Relaxed structures: P63/mmc Ho(0001) on Fm-3m Ir(111)

4 cells of Ho(0001) on 7 of Ir(111), with [2-1-10] along [2-31]; the film is strained by −0.3% and −0.3% in the plane and +0.3% along its normal. The learned potential PET-MAD placed the film on the substrate, for up to three pairs of terminations. DFT then relaxed up to 6 Å on each side of the interface, with the rest of the substrate held and the rest of the film rigid, and the same atoms of each slab alone.

The interface (Ho20Ir42), relaxed in r2SCAN+rVV10:
62
Lattice="-1.355 7.0409 0 -5.4201 -4.694 0 0 0 38.4" pbc="T T F"
Ir -5.416 -1.566 6.751
Ir -2.706 -1.566 6.751
Ir -4.061 0.781 6.751
Ir -1.351 0.781 6.751
Ir -5.416 3.128 6.751
Ir -2.706 3.128 6.751
Ir -1.351 5.475 6.751
Ir -5.417 -3.131 8.915
Ir -4.062 -0.784 8.915
Ir -1.352 -0.784 8.915
Ir -5.417 1.563 8.915
Ir -2.707 1.563 8.915
Ir -4.062 3.91 8.915
Ir -1.352 3.91 8.915
Ir -4.065 -2.347 11.117
Ir -5.42 0 11.117
Ir -2.71 0 11.117
Ir 0 0 11.117
Ir -4.065 2.347 11.117
Ir -1.355 2.347 11.117
Ir -2.71 4.694 11.117
Ir -5.418 -1.567 13.336
Ir -2.701 -1.567 13.335
Ir -4.059 0.785 13.337
Ir -5.418 3.137 13.335
Ir -2.711 3.127 13.334
Ir -1.357 5.479 13.336
Ir -1.352 0.784 13.355
Ir -4.046 -0.782 15.507
Ir -5.433 1.582 15.509
Ir -1.364 3.894 15.508
Ir -5.411 -3.144 15.564
Ir -1.373 -0.783 15.564
Ir -2.703 1.582 15.564
Ir -4.065 3.911 15.575
Ir -5.422 -0.001 17.583
Ir -4.021 -2.291 17.824
Ir -2.768 0.045 17.82
Ir -4.137 2.357 17.828
Ir -1.292 2.37 17.831
Ir -2.686 4.627 17.825
Ir -1.37 6.971 17.825
Ho -4.753 -3.512 20.137
Ho -2.022 -1.154 20.133
Ho -5.423 0.009 20.126
Ho -2.706 2.342 20.138
Ho -3.389 0.409 23.08
Ho -0.662 2.748 23.08
Ho -4.059 3.923 23.118
Ho -1.354 6.258 23.078
Ho -4.737 -3.515 25.823
Ho -2.027 -1.168 25.823
Ho -5.415 0.005 25.823
Ho -2.705 2.352 25.823
Ho -3.379 0.396 28.703
Ho -0.669 2.743 28.703
Ho -4.057 3.916 28.703
Ho -1.347 6.263 28.703
Ho -4.735 -3.528 31.467
Ho -2.025 -1.181 31.467
Ho -5.413 -0.007 31.467
Ho -2.703 2.34 31.467

The strained slab of P63/mmc Ho(0001) alone (Ho20), relaxed in r2SCAN+rVV10:
20
Lattice="-1.355 7.0409 0 -5.4201 -4.694 0 0 0 25.6" pbc="T T F"
Ho -4.73 -3.519 7.292
Ho -2.022 -1.173 7.293
Ho -5.409 0.001 7.286
Ho -2.699 2.349 7.295
Ho -3.375 0.399 10.012
Ho -0.665 2.746 10.012
Ho -4.052 3.92 10.015
Ho -1.342 6.267 10.011
Ho -4.729 -3.507 12.812
Ho -2.019 -1.16 12.812
Ho -5.406 0.013 12.812
Ho -2.696 2.361 12.812
Ho -3.371 0.404 15.691
Ho -0.661 2.751 15.691
Ho -4.049 3.925 15.691
Ho -1.339 6.271 15.691
Ho -4.727 -3.519 18.455
Ho -2.017 -1.172 18.455
Ho -5.405 0.001 18.455
Ho -2.695 2.348 18.455
